Relaxed structures: I4/mmm TaNi2(001) on Pm-3m KZnF3(100)

8 cells of TaNi2(001) on 5 of KZnF3(100), with [110] along [012]; the film is strained by +1.7% and +1.7% in the plane and −1.0% along its normal. The learned potential PET-MAD placed the film on the substrate, for up to three pairs of terminations. DFT then relaxed up to 6 Å on each side of the interface, with the rest of the substrate held and the rest of the film rigid, and the same atoms of each slab alone.

The interface (75 F, 25 K, 48 Ni, 24 Ta and 25 Zn atoms), relaxed in r2SCAN+rVV10:
197
Lattice="4.0344 8.0688 0 -8.0688 4.0344 0 0 0 44.8" pbc="T T F"
F -2.022 2.016 7.252
F -6.057 6.05 7.252
F -2.022 6.05 7.252
F 2.012 6.05 7.252
F -2.022 10.085 7.252
K -4.037 4.032 7.421
K -0.003 4.032 7.421
K -4.037 8.067 7.421
K -0.003 8.067 7.421
K 4.032 8.067 7.421
Zn -2.021 2.017 9.246
Zn -6.055 6.051 9.246
Zn -2.021 6.051 9.246
Zn 2.014 6.051 9.246
Zn -2.021 10.086 9.246
F -0.003 2.015 9.289
F -6.055 4.034 9.289
F -2.021 4.034 9.289
F 2.014 4.034 9.289
F -4.037 6.049 9.289
F -0.003 6.049 9.289
F -2.021 8.069 9.289
F 2.014 8.069 9.289
F -4.037 10.083 9.289
F -0.003 10.083 9.289
F -2.018 2.016 11.275
K -4.036 4.03 11.311
K -0.002 4.031 11.311
F -6.053 6.05 11.275
F -2.018 6.05 11.275
F 2.016 6.05 11.275
K -4.036 8.065 11.311
K -0.002 8.065 11.311
K 4.033 8.065 11.311
F -2.018 10.085 11.275
F -4.034 2.017 13.291
Zn -2.017 2.017 13.291
F 0 2.017 13.291
F -6.052 4.034 13.291
F -2.017 4.034 13.291
F 2.017 4.034 13.291
Zn -6.052 6.052 13.291
F -4.034 6.052 13.291
Zn -2.017 6.052 13.291
F 0 6.052 13.291
Zn 2.017 6.052 13.291
F -2.017 8.069 13.291
F 2.017 8.069 13.291
F -4.034 10.086 13.291
Zn -2.017 10.086 13.291
K 0 0 15.308
F -2.017 2.017 15.308
K -4.034 4.034 15.308
K 0 4.034 15.308
F -6.052 6.052 15.308
F -2.017 6.052 15.308
F 2.017 6.052 15.308
K -4.034 8.069 15.308
K 0 8.069 15.308
F -2.017 10.086 15.308
F -4.034 2.017 17.325
Zn -2.017 2.017 17.325
F 0 2.017 17.325
F -6.052 4.034 17.325
F -2.017 4.034 17.325
F 2.017 4.034 17.325
Zn -6.052 6.052 17.325
F -4.034 6.052 17.325
Zn -2.017 6.052 17.325
F 0 6.052 17.325
Zn 2.017 6.052 17.325
F -2.017 8.069 17.325
F 2.017 8.069 17.325
F -4.034 10.086 17.325
Zn -2.017 10.086 17.325
K 0 0 19.343
F -2.017 2.017 19.343
K -4.034 4.034 19.343
K 0 4.034 19.343
F -6.052 6.052 19.343
F -2.017 6.052 19.343
F 2.017 6.052 19.343
K -4.034 8.069 19.343
K 0 8.069 19.343
F -2.017 10.086 19.343
F -0.016 2.023 21.335
F -6.036 4.055 21.313
F -2.012 4.051 21.334
F 0.016 6.047 21.335
F -2.034 8.049 21.313
F -6.057 8.053 21.336
F -4.054 10.102 21.313
F 0.02 10.07 21.312
Zn -2.012 2.03 21.362
Zn -2.005 6.047 21.362
Zn 2.012 6.04 21.363
Zn -6.064 6.057 21.363
F -4.035 6.052 21.414
F 2.017 8.069 21.414
Zn -2.017 10.086 21.383
K -3.995 3.993 23.233
K -8.028 4.076 23.232
K -0.042 8.029 23.235
K -4.075 8.111 23.233
F -2.015 10.088 23.342
F -2.023 2.209 23.414
F 2.021 5.863 23.416
F -6.243 6.046 23.416
F -1.827 6.055 23.414
K 0 4.036 23.53
F -4.035 6.053 24.847
F 2.017 8.071 24.85
F -2.537 8.199 25.247
F -3.904 10.609 25.247
F -5.526 3.904 25.255
F -0.13 9.564 25.256
Zn -2.198 1.89 25.393
Zn -5.922 5.872 25.396
Zn -2.146 6.234 25.394
Zn 2.199 6.181 25.396
F 0.002 1.96 25.552
F -2.081 4.029 25.553
F -0.006 6.114 25.55
F -5.995 8.074 25.551
Zn -2.02 10.086 25.747
Ni -5.095 4.038 27.346
Ni -2.979 8.074 27.348
Ni -0.008 9.13 27.347
Ni -4.039 11.048 27.347
Ni -0.855 2.013 27.393
Ni -2.029 4.893 27.394
Ni 0.852 6.064 27.393
Ni -6.048 7.216 27.394
Ta -4.038 6.056 28.548
Ta 2.014 8.073 28.547
Ta -3.007 2.951 28.607
Ta -6.985 5.067 28.608
Ta -1.091 7.042 28.607
Ta -5.068 9.158 28.606
Ta -2.021 10.09 28.645
Ta -0.004 4.039 28.685
Ni -0.989 1.972 29.873
Ni -4.981 4.032 29.853
Ni -2.072 5.024 29.873
Ni 0.985 6.106 29.873
Ni -6.006 7.085 29.873
Ni -3.093 8.08 29.855
Ni -0.011 9.017 29.853
Ni -4.034 11.162 29.854
Ni -3.021 2.989 31.133
Ni -0.004 4.039 31.147
Ni -7.024 5.054 31.134
Ni -4.038 6.056 31.133
Ni -1.052 7.055 31.134
Ni 2.013 8.074 31.133
Ni -5.055 9.12 31.134
Ni -2.021 10.091 31.149
Ta -1.012 2.021 32.442
Ta -5.047 4.038 32.442
Ta -2.021 5.047 32.442
Ta 1.005 6.055 32.442
Ta -6.055 7.064 32.442
Ta -3.03 8.073 32.442
Ta -0.004 9.081 32.442
Ta -4.038 11.098 32.442
Ni -3.031 3.03 33.735
Ni -0.006 4.039 33.735
Ni -7.066 5.047 33.735
Ni -4.04 6.056 33.735
Ni -1.014 7.064 33.735
Ni 2.012 8.073 33.735
Ni -5.049 9.082 33.735
Ni -2.023 10.09 33.735
Ni -1.015 2.022 34.99
Ni -5.05 4.039 34.99
Ni -2.024 5.048 34.99
Ni 1.002 6.056 34.99
Ni -6.058 7.065 34.99
Ni -3.032 8.073 34.99
Ni -0.007 9.082 34.99
Ni -4.041 11.099 34.99
Ta -3.035 3.026 36.319
Ta -0.009 4.034 36.319
Ta -7.069 5.043 36.319
Ta -4.044 6.051 36.319
Ta -1.018 7.06 36.319
Ta 2.008 8.069 36.319
Ta -5.052 9.077 36.319
Ta -2.026 10.086 36.319
Ni -1.019 2.018 37.512
Ni -5.054 4.035 37.512
Ni -2.028 5.044 37.512
Ni 0.998 6.052 37.512
Ni -6.062 7.061 37.512
Ni -3.036 8.069 37.512
Ni -0.011 9.078 37.512
Ni -4.045 11.095 37.512

The strained slab of I4/mmm TaNi2(001) alone (48 Ni and 24 Ta atoms), relaxed in r2SCAN+rVV10:
72
Lattice="4.0344 8.0688 0 -8.0688 4.0344 0 0 0 24" pbc="T T F"
Ni -1.015 2.023 6.931
Ni -5.049 4.04 6.931
Ni -2.022 5.049 6.931
Ni 1.002 6.057 6.931
Ni -6.056 7.067 6.931
Ni -3.032 8.075 6.931
Ni -0.005 9.084 6.931
Ni -4.039 11.1 6.931
Ta -3.031 3.03 8.147
Ta -0.006 4.042 8.147
Ta -7.065 5.047 8.147
Ta -4.04 6.059 8.147
Ta -1.014 7.064 8.147
Ta 2.011 8.076 8.147
Ta -5.048 9.082 8.147
Ta -2.023 10.094 8.147
Ni -1.007 2.025 9.444
Ni -5.041 4.043 9.444
Ni -2.03 5.046 9.444
Ni 1.01 6.06 9.444
Ni -6.064 7.064 9.444
Ni -3.024 8.078 9.444
Ni -0.012 9.08 9.444
Ni -4.046 11.098 9.444
Ni -3.03 3.025 10.705
Ni -0.008 4.047 10.705
Ni -7.064 5.043 10.705
Ni -4.042 6.064 10.705
Ni -1.013 7.059 10.705
Ni 2.01 8.081 10.705
Ni -5.047 9.077 10.705
Ni -2.024 10.099 10.705
Ta -1.014 2.023 12.002
Ta -5.048 4.04 12.002
Ta -2.023 5.049 12.002
Ta 1.003 6.057 12.002
Ta -6.057 7.066 12.002
Ta -3.031 8.074 12.002
Ta -0.005 9.083 12.002
Ta -4.04 11.1 12.002
Ni -3.033 3.032 13.294
Ni -0.007 4.04 13.294
Ni -7.067 5.049 13.294
Ni -4.042 6.058 13.294
Ni -1.016 7.066 13.294
Ni 2.01 8.075 13.294
Ni -5.05 9.083 13.294
Ni -2.025 10.092 13.294
Ni -1.017 2.023 14.55
Ni -5.051 4.041 14.55
Ni -2.026 5.049 14.55
Ni 1 6.058 14.55
Ni -6.06 7.066 14.55
Ni -3.034 8.075 14.55
Ni -0.008 9.084 14.55
Ni -4.043 11.101 14.55
Ta -3.037 3.027 15.879
Ta -0.011 4.036 15.879
Ta -7.071 5.045 15.879
Ta -4.045 6.053 15.879
Ta -1.02 7.062 15.879
Ta 2.006 8.07 15.879
Ta -5.054 9.079 15.879
Ta -2.028 10.088 15.879
Ni -1.021 2.019 17.072
Ni -5.055 4.037 17.072
Ni -2.029 5.045 17.072
Ni 0.996 6.054 17.072
Ni -6.064 7.063 17.072
Ni -3.038 8.071 17.072
Ni -0.012 9.08 17.072
Ni -4.047 11.097 17.072

The interface (75 F, 25 K, 48 Ni, 24 Ta and 25 Zn atoms), relaxed in r2SCAN+rVV10:
197
Lattice="4.0344 8.0688 0 -8.0688 4.0344 0 0 0 44.8" pbc="T T F"
F -4.041 2.02 7.093
F -0.006 2.02 7.093
F -6.061 4.033 7.091
F -2.027 4.033 7.091
F 2.008 4.033 7.091
F -4.041 6.055 7.093
F -0.006 6.055 7.093
F -2.027 8.067 7.091
F 2.008 8.067 7.091
F -4.041 10.089 7.093
Zn -2.025 2.018 7.159
Zn -6.059 6.052 7.159
Zn -2.025 6.052 7.159
Zn 2.01 6.052 7.159
Zn -2.025 10.087 7.159
F -2.021 2.017 9.146
K -4.039 4.034 9.078
K -0.005 4.034 9.078
F -6.055 6.051 9.146
F -2.021 6.051 9.146
F 2.013 6.051 9.146
K -4.039 8.068 9.078
K -0.005 8.068 9.078
K 4.029 8.068 9.078
F -2.021 10.085 9.146
Zn -2.021 2.019 11.16
F -0.004 2.017 11.155
F -6.056 4.036 11.157
F -2.022 4.036 11.157
F 2.013 4.036 11.157
Zn -6.055 6.053 11.16
F -4.038 6.051 11.155
Zn -2.021 6.053 11.16
F -0.004 6.051 11.155
Zn 2.013 6.053 11.16
F -2.022 8.071 11.157
F 2.013 8.071 11.157
F -4.038 10.085 11.155
Zn -2.021 10.088 11.16
F -0.004 10.085 11.155
K 0 0 13.171
F -2.017 2.017 13.171
K -4.034 4.034 13.171
K 0 4.034 13.171
F -6.052 6.052 13.171
F -2.017 6.052 13.171
F 2.017 6.052 13.171
K -4.034 8.069 13.171
K 0 8.069 13.171
F -2.017 10.086 13.171
F -4.034 2.017 15.188
Zn -2.017 2.017 15.188
F 0 2.017 15.188
F -6.052 4.034 15.188
F -2.017 4.034 15.188
F 2.017 4.034 15.188
Zn -6.052 6.052 15.188
F -4.034 6.052 15.188
Zn -2.017 6.052 15.188
F 0 6.052 15.188
Zn 2.017 6.052 15.188
F -2.017 8.069 15.188
F 2.017 8.069 15.188
F -4.034 10.086 15.188
Zn -2.017 10.086 15.188
K 0 0 17.205
F -2.017 2.017 17.205
K -4.034 4.034 17.205
K 0 4.034 17.205
F -6.052 6.052 17.205
F -2.017 6.052 17.205
F 2.017 6.052 17.205
K -4.034 8.069 17.205
K 0 8.069 17.205
F -2.017 10.086 17.205
F -4.034 2.017 19.222
Zn -2.017 2.017 19.222
F 0 2.017 19.222
F -6.052 4.034 19.222
F -2.017 4.034 19.222
F 2.017 4.034 19.222
Zn -6.052 6.052 19.222
F -4.034 6.052 19.222
Zn -2.017 6.052 19.222
F 0 6.052 19.222
Zn 2.017 6.052 19.222
F -2.017 8.069 19.222
F 2.017 8.069 19.222
F -4.034 10.086 19.222
Zn -2.017 10.086 19.222
F -2.018 2.019 21.236
K -4.035 4.044 21.201
K 0.009 4.036 21.2
F -6.031 6.015 21.236
F 1.981 6.034 21.236
F -1.981 6.071 21.237
K -4.034 8.069 21.189
K -0.009 8.068 21.201
F -2.035 10.121 21.236
K -4.033 12.094 21.2
Zn -2.017 2.018 23.21
F 0.049 1.975 23.191
F -4.083 2.059 23.197
F -1.974 4.085 23.197
F -3.996 6.052 23.165
F -6.051 8.033 23.162
F 1.975 8.02 23.193
F -2.016 8.106 23.167
F -4.07 10.087 23.164
F -6.05 4.034 23.282
Zn -6.009 6.032 23.283
Zn 1.998 6.01 23.284
Zn -1.997 6.095 23.286
F 0 6.052 23.285
Zn -2.059 10.106 23.285
K 0.051 3.923 25.013
K -3.925 4.084 25.014
K 3.926 8.022 25.012
K -4.036 8.07 25.028
K -0.046 8.177 25.014
F -2.014 2.017 25.112
F 2.04 5.777 25.335
F -5.778 6.076 25.332
F -2.041 6.334 25.345
F -2.297 10.064 25.342
Ni 2.027 5.218 27.54
Ni -5.216 6.066 27.542
Ni -2.032 6.882 27.536
Ni -2.848 10.077 27.537
Ni 0.003 1.082 27.763
Ni -4.042 2.956 27.764
Ni -1.08 4.042 27.763
Ni 1.081 8.066 27.764
Ta -4.035 8.071 28.79
Ta -2.019 2.021 28.926
Ta 0.98 3.099 28.881
Ta -6.053 4.038 28.874
Ta -3.099 5.016 28.88
Ta 0 6.054 28.874
Ta 3.097 7.089 28.88
Ta -0.981 9.006 28.88
Ni 2.048 5.081 30.103
Ni -5.078 6.089 30.104
Ni -2.054 7.022 30.101
Ni -2.986 10.056 30.101
Ni 0.028 1.056 30.211
Ni -4.073 2.978 30.211
Ni -1.054 4.072 30.21
Ni 1.059 8.04 30.211
Ni 1.021 3.075 31.425
Ni -6.053 4.039 31.422
Ni -3.076 5.056 31.425
Ni -0.001 6.056 31.421
Ni 3.075 7.046 31.425
Ni -4.034 8.074 31.378
Ni -1.023 9.026 31.424
Ni -2.019 2.022 31.451
Ta -0.001 1.01 32.721
Ta -4.035 3.028 32.721
Ta -1.009 4.036 32.721
Ta 2.016 5.045 32.721
Ta -5.044 6.053 32.721
Ta -2.018 7.062 32.721
Ta 1.008 8.071 32.721
Ta -3.027 10.088 32.721
Ni -2.02 2.019 34.014
Ni 1.006 3.028 34.014
Ni -6.054 4.037 34.014
Ni -3.029 5.045 34.014
Ni -0.003 6.054 34.014
Ni 3.023 7.063 34.014
Ni -4.037 8.071 34.014
Ni -1.011 9.08 34.014
Ni -0.004 1.011 35.269
Ni -4.038 3.028 35.269
Ni -1.012 4.037 35.269
Ni 2.013 5.046 35.269
Ni -5.047 6.054 35.269
Ni -2.021 7.063 35.269
Ni 1.005 8.071 35.269
Ni -3.03 10.089 35.269
Ta -2.024 2.015 36.598
Ta 1.002 3.024 36.598
Ta -6.058 4.032 36.598
Ta -3.032 5.041 36.598
Ta -0.007 6.05 36.598
Ta 3.019 7.058 36.598
Ta -4.041 8.067 36.598
Ta -1.015 9.075 36.598
Ni -0.008 1.007 37.791
Ni -4.042 3.024 37.791
Ni -1.016 4.033 37.791
Ni 2.01 5.042 37.791
Ni -5.051 6.05 37.791
Ni -2.025 7.059 37.791
Ni 1.001 8.067 37.791
Ni -3.033 10.085 37.791
